Relaxed structures: Ia-3 Lu2O3(110) on Fm-3m Rb2TeCl6(110)

2 cells of Lu2O3(110) on 2 of Rb2TeCl6(110), with [001] along [001]; the film is strained by −0.9% and −0.9% in the plane and +0.9% along its normal. The learned potential PET-MAD placed the film on the substrate, for up to three pairs of terminations. DFT then relaxed up to 6 Å on each side of the interface, with the rest of the substrate held and the rest of the film rigid, and the same atoms of each slab alone.

The interface (72 Cl, 80 Lu, 120 O, 24 Rb and 12 Te atoms), relaxed in r2SCAN+rVV10:
308
Lattice="0 10.1438 0 -14.3456 0 0 0 0 53.76" pbc="T T F"
Cl -12.64 5.08 6.536
Cl -8.871 5.077 6.543
Cl -5.468 5.08 6.536
Cl -1.698 5.077 6.543
Te -10.759 5.075 8.191
Te -3.586 5.075 8.191
Cl -10.763 2.522 8.282
Cl -3.59 2.522 8.282
Cl -10.757 7.625 8.294
Cl -3.584 7.625 8.294
Rb -7.172 2.741 8.512
Rb 0.001 2.741 8.512
Rb -7.172 7.406 8.525
Rb 0.001 7.406 8.525
Cl -12.574 0.004 10.044
Cl -8.95 0.006 10.048
Cl -5.401 0.004 10.044
Cl -1.777 0.006 10.048
Cl -12.52 5.071 10.109
Cl -9 5.067 10.109
Cl -5.347 5.071 10.109
Cl -1.827 5.067 10.109
Te -7.173 0.003 11.893
Te 0 0.003 11.893
Cl -14.344 2.545 11.933
Cl -7.171 2.545 11.933
Rb -10.758 2.569 11.87
Rb -3.586 2.569 11.87
Rb -10.759 7.571 11.874
Cl -7.177 7.601 11.932
Rb -3.587 7.571 11.874
Cl -0.004 7.601 11.932
Cl -12.549 0 13.689
Cl -8.969 0 13.689
Cl -5.376 0 13.689
Cl -1.796 0 13.689
Cl -12.556 5.072 13.683
Cl -8.963 5.072 13.683
Cl -5.383 5.072 13.683
Cl -1.79 5.072 13.683
Cl -10.759 2.531 15.479
Rb -7.173 2.536 15.479
Cl -3.586 2.531 15.479
Rb 0 2.536 15.479
Te -10.759 5.072 15.479
Te -3.586 5.072 15.479
Cl -10.759 7.612 15.479
Rb -7.173 7.608 15.479
Cl -3.586 7.612 15.479
Rb 0 7.608 15.479
Cl -12.549 0 17.269
Cl -8.969 0 17.269
Cl -5.376 0 17.269
Cl -1.796 0 17.269
Cl -12.556 5.072 17.276
Cl -8.963 5.072 17.276
Cl -5.383 5.072 17.276
Cl -1.79 5.072 17.276
Te -7.173 0 19.066
Te 0 0 19.066
Rb -10.759 2.536 19.066
Cl -7.173 2.54 19.066
Rb -3.586 2.536 19.066
Cl 0 2.54 19.066
Rb -10.759 7.608 19.066
Cl -7.173 7.603 19.066
Rb -3.586 7.608 19.066
Cl 0 7.603 19.066
Cl -12.549 0 20.862
Cl -8.969 0 20.862
Cl -5.376 0 20.862
Cl -1.796 0 20.862
Cl -12.556 5.072 20.856
Cl -8.963 5.072 20.856
Cl -5.383 5.072 20.856
Cl -1.79 5.072 20.856
Cl -10.729 7.651 22.508
Cl -10.764 2.563 22.617
Rb -7.165 2.601 22.587
Te -10.756 5.075 22.636
Rb -7.117 7.579 22.577
Cl -3.59 7.592 22.625
Cl -3.628 2.478 22.661
Rb -0.049 2.546 22.667
Te -3.595 5.084 22.7
Rb -0.043 7.555 22.66
Cl -12.557 0.115 24.406
Cl -12.573 5.093 24.441
Cl -5.468 5.077 24.406
Cl -1.802 5.028 24.466
Cl -8.976 5.111 24.491
Cl -1.606 9.903 24.619
Cl -8.748 0.716 24.915
Cl -5.73 9.314 25.155
Rb -10.737 7.865 25.721
Rb -3.383 2.081 25.96
Cl -0.033 2.498 26.31
Rb -10.986 2.696 26.324
Cl -14.038 7.574 26.33
Te -14.176 10.054 26.356
Te -6.915 0.757 26.716
Rb -5.421 7.054 27.606
Cl -8.179 2.903 27.78
Cl -4.756 4.078 27.782
Cl -8.543 7.801 27.781
Cl -11.983 10.075 27.9
Cl -1.558 10.066 28.249
Cl -4.929 0.248 28.311
O -13.759 2.138 30.299
O -10.435 2.809 30.296
Lu -4.531 3.599 30.275
O -6.524 7.234 30.264
O -3.281 7.854 30.283
Lu -11.755 8.759 30.267
Lu -8.438 8.382 30.384
O -9.946 9.922 30.423
Lu -8.403 3.327 30.488
Lu -1.221 3.322 30.504
O -2.739 4.828 30.471
O -13.626 7.79 30.519
Lu -1.283 8.456 30.494
O -3.092 2.166 30.602
O -14.11 4.824 30.633
O -10.395 7.284 30.642
O -6.397 2.687 30.663
Lu -5.134 8.801 30.727
O -7.021 9.872 30.733
Lu -12.305 3.643 30.753
O -8.366 4.929 31.816
Lu -10.443 1.188 31.908
Lu -3.288 6.276 31.901
O -1.202 9.999 31.864
O -4.998 4.814 31.976
O -12.179 9.867 31.99
Lu -13.777 6.274 32.133
O -4.685 0.214 32.177
Lu -13.817 1.162 32.202
Lu -6.622 1.183 32.196
O -11.861 5.252 32.163
Lu -6.638 6.264 32.169
O -8.583 2.195 32.281
O -1.4 7.269 32.267
Lu -2.824 1.192 32.486
O -12.124 2.5 32.547
O -1.087 2.615 32.504
Lu -9.998 6.262 32.466
O -4.952 7.603 32.537
O -8.285 7.67 32.465
Lu -8.187 3.73 33.802
Lu -1.015 8.786 33.807
O -10.141 0.244 33.872
O -14.048 4.861 33.873
O -2.971 5.33 33.876
O -13.492 7.588 33.946
O -6.867 9.912 33.905
O -6.325 2.527 33.971
Lu -4.845 4.092 34.04
O -3.371 2.524 34.136
Lu -12.035 4.072 34.054
O -10.544 7.583 34.138
Lu -12.009 9.148 34.053
Lu -4.855 9.137 34.056
O -13.909 0.204 34.199
O -9.989 4.828 34.206
O -6.737 5.293 34.184
O -2.812 9.901 34.214
Lu -1.496 3.755 34.291
Lu -8.662 8.806 34.272
O -11.963 2.512 35.539
O -4.79 7.584 35.539
Lu -6.864 1.211 35.61
O -8.596 2.657 35.623
Lu -14.037 6.283 35.61
O -1.424 7.729 35.623
O -1.1 2.191 35.784
O -8.273 7.262 35.784
O -5.009 0.203 35.94
Lu -10.227 1.198 35.859
Lu -3.052 1.195 35.861
O -12.182 5.275 35.94
Lu -10.225 6.267 35.861
Lu -3.054 6.27 35.859
Lu -13.588 1.183 36.111
O -4.682 4.809 36.097
Lu -6.415 6.255 36.111
O -11.854 9.88 36.097
O -1.321 4.953 36.18
O -8.494 10.025 36.18
Lu -11.794 3.735 37.437
Lu -4.622 8.807 37.437
O -6.541 2.162 37.537
O -3.289 2.621 37.523
O -13.714 7.234 37.537
O -10.462 7.693 37.523
O -9.899 4.945 37.593
O -2.726 10.017 37.593
Lu -8.435 3.381 37.686
Lu -1.264 3.409 37.689
Lu -8.437 8.481 37.689
Lu -1.262 8.453 37.686
O -10.328 2.166 37.84
O -6.968 4.952 37.78
O -3.155 7.238 37.84
O -14.141 10.024 37.78
O -13.585 2.623 37.851
Lu -5.074 3.732 37.937
O -6.412 7.695 37.851
Lu -12.247 8.804 37.937
O -1.202 4.96 39.191
O -8.374 10.032 39.191
Lu -3.273 1.178 39.264
O -12.172 4.807 39.281
Lu -10.446 6.25 39.264
O -4.999 9.879 39.281
O -11.86 0.196 39.436
O -4.687 5.268 39.436
Lu -13.812 1.199 39.514
Lu -6.637 1.196 39.515
Lu -13.81 6.268 39.515
Lu -6.64 6.271 39.514
O -1.421 2.201 39.594
O -8.594 7.273 39.594
O -8.276 2.656 39.748
O -1.103 7.728 39.748
Lu -10.004 1.216 39.764
O -4.903 2.506 39.836
Lu -2.831 6.288 39.764
O -12.076 7.578 39.836
Lu -1.03 3.736 41.092
Lu -8.203 8.808 41.092
O -2.951 0.225 41.189
O -13.486 2.514 41.25
O -6.866 4.842 41.177
O -10.124 5.297 41.189
O -6.313 7.586 41.25
O -14.039 9.914 41.177
Lu -12.017 4.083 41.343
Lu -4.842 4.059 41.34
Lu -12.014 9.13 41.34
Lu -4.844 9.155 41.343
O -10.553 2.517 41.437
O -3.38 7.589 41.437
O -6.739 0.234 41.493
O -2.816 4.843 41.505
O -13.912 5.306 41.493
O -9.988 9.915 41.505
Lu -8.657 3.729 41.59
Lu -1.484 8.8 41.59
O -4.793 2.504 42.839
O -11.966 7.576 42.839
Lu -14.043 1.222 42.947
O -1.409 2.676 42.947
Lu -6.87 6.294 42.947
O -8.582 7.748 42.947
O -8.277 2.189 43.112
O -1.104 7.261 43.112
Lu -10.232 1.216 43.184
Lu -3.047 1.19 43.168
Lu -10.22 6.262 43.168
Lu -3.06 6.287 43.184
O -12.181 0.206 43.251
O -5.008 5.278 43.251
Lu -6.401 1.18 43.407
O -11.853 4.787 43.448
Lu -13.574 6.252 43.407
O -4.68 9.858 43.448
O -8.493 4.934 43.529
O -1.32 10.006 43.529
Lu -4.614 3.782 44.788
Lu -11.787 8.854 44.788
O -13.702 2.203 44.87
O -10.469 2.624 44.907
O -2.737 4.958 44.885
O -6.529 7.274 44.87
O -3.296 7.696 44.907
O -9.91 10.03 44.885
O -3.136 2.165 45.133
Lu -8.456 3.402 45.136
Lu -1.249 3.424 45.054
O -10.308 7.237 45.133
Lu -8.422 8.496 45.054
Lu -1.283 8.474 45.136
O -6.412 2.628 45.178
O -14.085 4.983 45.168
O -13.585 7.7 45.178
O -6.912 10.055 45.168
Lu -12.197 3.797 45.48
Lu -5.024 8.869 45.48
O -8.411 4.989 46.538
O -1.238 10.061 46.538
Lu -10.525 1.219 46.574
O -5.021 4.835 46.573
Lu -3.352 6.291 46.574
O -12.194 9.907 46.573
Lu -6.627 1.265 46.716
Lu -13.799 6.337 46.716
Lu -13.788 1.24 46.762
Lu -6.616 6.312 46.762
O -4.696 0.396 46.939
Lu -2.737 1.242 46.943
O -11.869 5.468 46.939
Lu -9.91 6.314 46.943
O -8.571 1.919 46.952
O -1.398 6.991 46.952
O -1.158 2.667 47.075
O -8.331 7.739 47.075
O -12.107 2.47 47.159
O -4.934 7.541 47.159

The strained slab of Ia-3 Lu2O3(110) alone (80 Lu and 120 O atoms), relaxed in r2SCAN+rVV10:
200
Lattice="0 10.1438 0 -14.3456 0 0 0 0 30.24" pbc="T T F"
O -13.82 2.119 6.728
O -10.437 2.842 6.729
O -6.647 7.191 6.728
O -3.264 7.914 6.729
Lu -4.536 3.635 6.781
O -2.813 4.867 6.795
Lu -11.709 8.707 6.781
O -9.986 9.939 6.795
O -6.454 2.73 6.919
O -13.626 7.802 6.919
Lu -8.455 3.37 7.003
Lu -1.251 3.357 6.985
Lu -8.423 8.429 6.985
Lu -1.282 8.442 7.003
O -3.158 2.176 7.066
O -14.141 4.824 7.115
O -10.331 7.248 7.066
O -6.968 9.896 7.115
Lu -12.344 3.635 7.177
Lu -5.171 8.707 7.177
Lu -10.453 1.186 8.312
O -8.383 4.934 8.323
Lu -3.28 6.258 8.312
O -1.21 10.005 8.323
O -5.002 4.781 8.45
O -12.175 9.853 8.45
O -4.69 0.175 8.607
Lu -13.828 1.166 8.641
Lu -6.594 1.191 8.565
O -11.863 5.247 8.607
Lu -6.655 6.238 8.641
Lu -13.767 6.263 8.565
O -8.573 2.197 8.713
O -1.4 7.269 8.713
Lu -2.846 1.182 8.931
Lu -10.019 6.254 8.931
O -12.135 2.495 8.971
O -1.105 2.61 8.961
O -4.962 7.567 8.971
O -8.278 7.682 8.961
O -10.141 0.259 10.308
Lu -8.188 3.721 10.27
O -14.051 4.865 10.32
O -2.968 5.331 10.308
Lu -1.015 8.793 10.27
O -6.878 9.937 10.32
O -6.326 2.525 10.398
O -13.498 7.597 10.398
Lu -12.043 4.067 10.493
Lu -4.843 4.083 10.507
Lu -4.871 9.139 10.493
Lu -12.016 9.155 10.507
O -13.917 0.212 10.648
O -3.377 2.519 10.587
O -6.744 5.284 10.648
O -10.55 7.591 10.587
Lu -1.497 3.757 10.74
O -9.998 4.826 10.663
Lu -8.669 8.829 10.74
O -2.825 9.898 10.663
O -11.966 2.515 11.986
O -4.793 7.587 11.986
Lu -6.868 1.214 12.058
O -8.6 2.661 12.071
Lu -14.041 6.286 12.058
O -1.427 7.733 12.071
O -1.103 2.194 12.232
O -8.276 7.266 12.232
Lu -10.23 1.202 12.307
Lu -3.055 1.198 12.309
Lu -10.228 6.27 12.309
Lu -3.057 6.274 12.307
O -5.012 0.207 12.388
O -12.185 5.279 12.388
O -4.685 4.812 12.545
O -11.858 9.884 12.545
Lu -13.591 1.186 12.559
O -1.325 4.956 12.628
Lu -6.418 6.258 12.559
O -8.497 10.028 12.628
Lu -11.798 3.738 13.885
Lu -4.625 8.81 13.885
O -6.545 2.165 13.984
O -3.292 2.624 13.971
O -9.902 4.948 14.041
O -13.717 7.237 13.984
O -10.465 7.696 13.971
O -2.729 10.02 14.041
Lu -8.438 3.384 14.134
Lu -1.268 3.412 14.137
Lu -8.441 8.484 14.137
Lu -1.265 8.456 14.134
O -6.972 4.955 14.228
O -14.144 10.027 14.228
O -10.332 2.169 14.287
O -13.588 2.627 14.299
O -3.159 7.241 14.287
O -6.415 7.699 14.299
Lu -5.077 3.735 14.385
Lu -12.25 8.807 14.385
O -1.205 4.964 15.639
O -8.378 10.036 15.639
Lu -3.276 1.181 15.712
O -12.175 4.81 15.729
Lu -10.449 6.253 15.712
O -5.003 9.882 15.729
O -11.863 0.2 15.884
O -4.69 5.272 15.884
Lu -13.816 1.203 15.962
Lu -6.641 1.2 15.962
O -1.424 2.204 16.042
Lu -13.813 6.272 15.962
Lu -6.643 6.274 15.962
O -8.597 7.276 16.042
Lu -10.007 1.219 16.212
O -8.279 2.659 16.196
Lu -2.834 6.291 16.212
O -1.106 7.731 16.196
O -4.907 2.509 16.284
O -12.079 7.581 16.284
Lu -1.034 3.74 17.54
Lu -8.206 8.812 17.54
O -2.955 0.228 17.637
O -6.869 4.845 17.625
O -10.128 5.3 17.637
O -14.042 9.917 17.625
O -13.49 2.518 17.698
O -6.317 7.59 17.698
Lu -12.02 4.087 17.791
Lu -4.845 4.062 17.788
Lu -12.018 9.134 17.788
Lu -4.848 9.159 17.791
O -6.742 0.237 17.941
O -10.556 2.52 17.885
O -13.915 5.309 17.941
O -3.384 7.592 17.885
Lu -8.661 3.732 18.038
O -2.819 4.846 17.953
Lu -1.488 8.804 18.038
O -9.992 9.918 17.953
O -4.796 2.508 19.287
O -11.969 7.58 19.287
Lu -14.046 1.226 19.395
O -1.413 2.68 19.395
Lu -6.873 6.298 19.395
O -8.585 7.752 19.395
Lu -10.236 1.219 19.632
Lu -3.05 1.193 19.616
O -8.28 2.192 19.559
Lu -10.223 6.265 19.616
Lu -3.063 6.291 19.632
O -1.108 7.264 19.559
O -12.184 0.209 19.699
O -5.012 5.281 19.699
Lu -6.405 1.183 19.855
O -11.857 4.79 19.895
Lu -13.577 6.255 19.855
O -4.684 9.862 19.895
O -8.496 4.938 19.976
O -1.323 10.01 19.976
Lu -4.617 3.785 21.235
Lu -11.79 8.857 21.235
O -13.705 2.206 21.318
O -2.74 4.961 21.333
O -6.532 7.278 21.318
O -9.913 10.033 21.333
O -10.472 2.628 21.355
O -3.3 7.7 21.355
Lu -1.253 3.427 21.502
Lu -8.425 8.499 21.502
O -3.139 2.169 21.581
O -6.416 2.632 21.626
Lu -8.459 3.405 21.584
O -14.088 4.986 21.616
O -10.312 7.241 21.581
O -13.588 7.704 21.626
Lu -1.286 8.477 21.584
O -6.915 10.058 21.616
Lu -12.2 3.801 21.928
Lu -5.028 8.873 21.928
Lu -10.528 1.222 23.022
O -5.024 4.838 23.021
O -8.415 4.992 22.986
Lu -3.355 6.294 23.022
O -12.197 9.91 23.021
O -1.242 10.064 22.986
Lu -13.792 1.243 23.21
Lu -6.63 1.268 23.164
Lu -13.803 6.34 23.164
Lu -6.619 6.315 23.21
O -4.699 0.4 23.387
Lu -2.74 1.245 23.391
O -8.574 1.923 23.4
O -11.872 5.471 23.387
Lu -9.913 6.317 23.391
O -1.401 6.995 23.4
O -1.161 2.671 23.523
O -8.334 7.743 23.523
O -12.11 2.473 23.607
O -4.937 7.545 23.607

The interface (72 Cl, 80 Lu, 120 O, 24 Rb and 12 Te atoms), relaxed in r2SCAN+rVV10:
308
Lattice="0 10.1438 0 -14.3456 0 0 0 0 53.76" pbc="T T F"
Cl -12.64 5.08 6.888
Cl -8.871 5.077 6.895
Cl -5.468 5.08 6.888
Cl -1.698 5.077 6.895
Te -10.759 5.075 8.543
Te -3.586 5.075 8.543
Cl -10.763 2.522 8.634
Cl -3.59 2.522 8.634
Cl -10.757 7.625 8.646
Cl -3.584 7.625 8.646
Rb -7.172 2.741 8.864
Rb 0.001 2.741 8.864
Rb -7.172 7.406 8.877
Rb 0.001 7.406 8.877
Cl -12.574 0.004 10.396
Cl -8.95 0.006 10.4
Cl -5.401 0.004 10.396
Cl -1.777 0.006 10.4
Cl -12.52 5.071 10.461
Cl -9 5.067 10.461
Cl -5.347 5.071 10.461
Cl -1.827 5.067 10.461
Te -7.173 0.003 12.245
Te 0 0.003 12.245
Rb -10.758 2.569 12.222
Rb -3.586 2.569 12.222
Rb -10.759 7.571 12.226
Rb -3.587 7.571 12.226
Cl -14.344 2.545 12.285
Cl -7.171 2.545 12.285
Cl -7.177 7.601 12.284
Cl -0.004 7.601 12.284
Cl -12.549 0 14.041
Cl -8.969 0 14.041
Cl -5.376 0 14.041
Cl -1.796 0 14.041
Cl -12.556 5.072 14.035
Cl -8.963 5.072 14.035
Cl -5.383 5.072 14.035
Cl -1.79 5.072 14.035
Cl -10.759 2.531 15.831
Rb -7.173 2.536 15.831
Cl -3.586 2.531 15.831
Rb 0 2.536 15.831
Te -10.759 5.072 15.831
Te -3.586 5.072 15.831
Cl -10.759 7.612 15.831
Rb -7.173 7.608 15.831
Cl -3.586 7.612 15.831
Rb 0 7.608 15.831
Cl -12.549 0 17.621
Cl -8.969 0 17.621
Cl -5.376 0 17.621
Cl -1.796 0 17.621
Cl -12.556 5.072 17.627
Cl -8.963 5.072 17.627
Cl -5.383 5.072 17.627
Cl -1.79 5.072 17.627
Te -7.173 0 19.418
Te 0 0 19.418
Rb -10.759 2.536 19.418
Cl -7.173 2.54 19.418
Rb -3.586 2.536 19.418
Cl 0 2.54 19.418
Rb -10.759 7.608 19.418
Cl -7.173 7.603 19.418
Rb -3.586 7.608 19.418
Cl 0 7.603 19.418
Cl -12.549 0 21.214
Cl -8.969 0 21.214
Cl -5.376 0 21.214
Cl -1.796 0 21.214
Cl -12.556 5.072 21.208
Cl -8.963 5.072 21.208
Cl -5.383 5.072 21.208
Cl -1.79 5.072 21.208
Rb -7.24 7.496 22.843
Rb -7.165 2.502 22.875
Rb -0.114 2.603 22.933
Cl -3.482 7.601 22.93
Rb -14.344 7.676 22.903
Cl -10.643 2.545 22.972
Cl -3.675 2.542 22.984
Te -10.78 5.047 23.05
Te -3.591 5.073 23.015
Cl -10.896 7.612 23.021
Cl -5.507 9.682 24.625
Cl -12.833 0.44 24.674
Cl -5.457 5.232 24.79
Cl -8.825 9.727 24.806
Cl -1.933 0.151 24.899
Cl -12.56 4.916 24.864
Cl -1.825 5.034 24.875
Cl -9.009 5.223 24.922
Cl -7.178 2.319 26.15
Cl -14.123 7.779 26.182
Te -0.146 0.051 26.606
Rb -3.652 7.514 26.63
Rb -10.81 7.865 26.589
Te -7.05 10.043 26.551
Rb -3.937 3.631 27.438
Rb -10.322 3.153 27.599
Cl -4.819 0.414 27.733
Cl -0.762 2.484 27.716
Cl -7.07 7.443 27.665
Cl -12.231 0.209 27.944
Cl -9.073 0.161 28.095
Cl -1.805 9.365 28.247
O -3.318 6.499 29.46
O -6.913 2.58 29.894
O -14.069 7.639 29.912
O -10.711 7.793 29.914
O -3.563 2.759 29.953
Lu -1.93 1.356 30.067
O -10.476 2.084 30.142
Lu -9.051 6.46 30.053
O -7.148 5.526 30.206
Lu -5.249 1.321 30.306
Lu -12.424 6.416 30.304
Lu -5.244 6.435 30.27
O -0.029 0.503 30.431
Lu -12.438 1.333 30.373
O -10.554 5.079 30.362
Lu -1.374 6.365 30.385
Lu -8.495 1.321 30.503
O -14.028 4.988 30.461
O -3.445 0.061 30.619
O -6.817 10.065 30.551
Lu -6.813 3.892 31.608
Lu -14.023 8.943 31.634
O -5.383 7.84 31.797
O -12.1 0.003 31.914
O -1.585 2.349 31.886
O -12.622 2.782 31.856
Lu -10.579 3.538 31.886
O -4.938 5.126 31.861
O -8.73 7.366 31.867
Lu -3.439 3.558 31.958
O -1.515 7.813 32.019
Lu -10.601 8.6 31.963
O -8.572 2.758 32.139
O -1.956 5.11 32.109
Lu -3.438 8.718 32.07
O -9.116 10.132 32.149
O -5.312 2.358 32.178
Lu -0.09 3.913 32.232
O -12.465 7.379 32.159
Lu -7.244 8.97 32.26
O -3.371 0.039 33.541
O -10.533 5.088 33.459
Lu -12.639 1.324 33.603
O -7.177 4.949 33.569
Lu -5.462 6.379 33.588
O -0.031 10.003 33.58
O -6.857 0.351 33.761
Lu -8.819 1.349 33.833
Lu -1.634 1.363 33.841
O -14.04 5.438 33.752
Lu -8.812 6.396 33.836
Lu -1.645 6.414 33.818
O -10.761 2.337 33.885
O -3.592 7.417 33.914
Lu -5.006 1.386 34.086
O -3.28 2.811 34.061
Lu -12.158 6.425 34.08
O -7.061 7.714 34.141
O -10.444 7.867 34.053
O -14.251 2.654 34.153
Lu -10.38 3.882 35.396
Lu -3.207 8.954 35.396
O -12.301 0.37 35.493
O -1.87 4.987 35.481
O -5.128 5.442 35.493
O -9.042 10.059 35.481
O -8.49 2.66 35.554
Lu -14.191 4.204 35.645
Lu -7.021 4.229 35.647
O -1.317 7.732 35.554
Lu -14.194 9.301 35.647
Lu -7.018 9.276 35.645
O -5.557 2.662 35.741
O -12.73 7.734 35.741
O -1.743 0.38 35.797
O -12.165 4.988 35.809
O -8.916 5.451 35.797
O -4.992 10.06 35.809
Lu -3.661 3.874 35.895
Lu -10.834 8.946 35.895
Lu -9.041 1.356 37.222
O -14.139 2.657 37.151
O -10.773 2.803 37.235
Lu -1.868 6.428 37.222
O -6.966 7.729 37.151
O -3.6 7.875 37.235
O -3.277 2.336 37.396
O -10.449 7.408 37.396
Lu -12.403 1.343 37.471
Lu -5.229 1.341 37.473
Lu -12.401 6.412 37.473
Lu -5.231 6.416 37.471
O -7.186 0.349 37.552
O -0.013 5.421 37.552
Lu -1.419 1.328 37.723
O -6.858 4.954 37.709
Lu -8.592 6.4 37.723
O -14.031 10.026 37.709
O -10.671 0.026 37.792
O -3.498 5.098 37.792
Lu -13.971 3.88 39.049
Lu -6.798 8.952 39.049
O -8.718 2.307 39.148
O -5.465 2.766 39.135
O -1.545 7.379 39.148
O -12.638 7.838 39.135
O -4.903 0.018 39.205
O -12.076 5.09 39.205
Lu -10.611 3.526 39.298
Lu -3.441 3.554 39.301
Lu -10.614 8.626 39.301
Lu -3.438 8.598 39.298
O -1.972 0.025 39.392
O -9.145 5.097 39.392
O -12.505 2.311 39.452
O -1.415 2.769 39.463
Lu -7.251 3.877 39.549
O -5.332 7.383 39.452
O -8.588 7.841 39.463
Lu -0.078 8.949 39.549
O -10.551 0.034 40.803
O -3.378 5.106 40.803
Lu -5.45 1.323 40.876
O -0.003 4.952 40.893
Lu -12.623 6.395 40.876
O -7.176 10.024 40.893
O -14.037 0.342 41.047
O -6.864 5.414 41.047
Lu -8.814 1.342 41.127
Lu -1.644 1.345 41.126
Lu -8.816 6.417 41.126
Lu -1.641 6.414 41.127
O -3.598 2.346 41.206
O -10.771 7.418 41.206
Lu -12.18 1.361 41.376
O -7.08 2.651 41.448
O -10.453 2.801 41.36
Lu -5.008 6.433 41.376
O -14.253 7.723 41.448
O -3.28 7.873 41.36
Lu -3.207 3.904 42.727
Lu -10.379 8.976 42.727
O -5.113 0.362 42.801
O -9.043 4.96 42.787
O -12.286 5.434 42.801
O -1.871 10.031 42.787
O -1.315 2.661 42.871
O -8.488 7.733 42.871
Lu -14.197 4.233 42.954
Lu -7.002 4.194 42.974
Lu -14.175 9.267 42.974
Lu -7.025 9.305 42.954
O -12.725 2.66 43.06
O -4.997 5.008 43.14
O -5.552 7.731 43.06
O -12.17 10.079 43.14
O -8.909 0.416 43.16
Lu -10.848 3.855 43.193
O -1.736 5.488 43.16
Lu -3.675 8.926 43.193
Lu -1.844 1.333 44.548
O -6.924 2.627 44.502
O -3.594 2.77 44.522
Lu -9.017 6.405 44.548
O -14.096 7.699 44.502
O -10.767 7.842 44.522
O -10.47 2.334 44.773
O -3.298 7.406 44.773
O -0.016 0.301 44.873
Lu -12.457 1.334 44.942
Lu -5.218 1.304 44.851
O -7.189 5.373 44.873
Lu -12.391 6.376 44.851
Lu -5.284 6.406 44.942
O -14.036 4.888 45.033
O -6.863 9.96 45.033
O -3.479 0.005 45.149
O -10.652 5.077 45.149
Lu -8.602 1.314 45.201
Lu -1.429 6.386 45.201
Lu -6.709 3.761 46.334
Lu -13.882 8.833 46.334
O -1.535 2.272 46.446
O -4.913 4.959 46.399
O -8.708 7.343 46.446
O -12.086 10.031 46.399
Lu -10.589 3.528 46.504
Lu -3.443 3.483 46.531
Lu -10.616 8.555 46.531
Lu -3.416 8.6 46.504
O -12.572 2.854 46.635
O -5.399 7.926 46.635
Lu -0.158 3.754 46.732
O -1.881 4.994 46.732
Lu -7.33 8.826 46.732
O -9.054 10.066 46.732
O -5.24 2.227 46.782
O -8.617 2.971 46.802
O -12.413 7.298 46.782
O -1.444 8.043 46.802
